Relaxed surfaces of Ba6Sn5O16 (I4/mmm)

Miller indices refer to the conventional cell with roughly a = 4.1 Å, c = 46.3 Å. A slab's termination, or an adsorbate's site, needn't be the most stable one. Unless it was free, the lattice is the bulk crystal's, which may come from another functional.

A (001) slab (6 Ba, 16 O and 5 Sn atoms), relaxed in r2SCAN:
27
Lattice="4.1384 0 0 0 4.1384 0 0 0 36.4582" pbc="T T F"
O 0 0 7.919
Ba 2.069 2.069 8.049
Sn 0 0 9.954
O 2.069 0 9.982
O 0 2.069 9.982
O 0 0 12.036
Ba 2.069 2.069 12.059
Sn 0 0 14.1
O 2.069 0 14.104
O 0 2.069 14.104
O 0 0 16.165
Ba 2.069 2.069 16.168
Sn 0 0 18.229
O 2.069 0 18.229
O 0 2.069 18.229
O 0 0 20.293
Ba 2.069 2.069 20.29
Sn 0 0 22.358
O 2.069 0 22.354
O 0 2.069 22.354
O 0 0 24.422
Ba 2.069 2.069 24.399
Sn 0 0 26.504
O 2.069 0 26.477
O 0 2.069 26.477
Ba 2.069 2.069 28.409
O 0 0 28.539
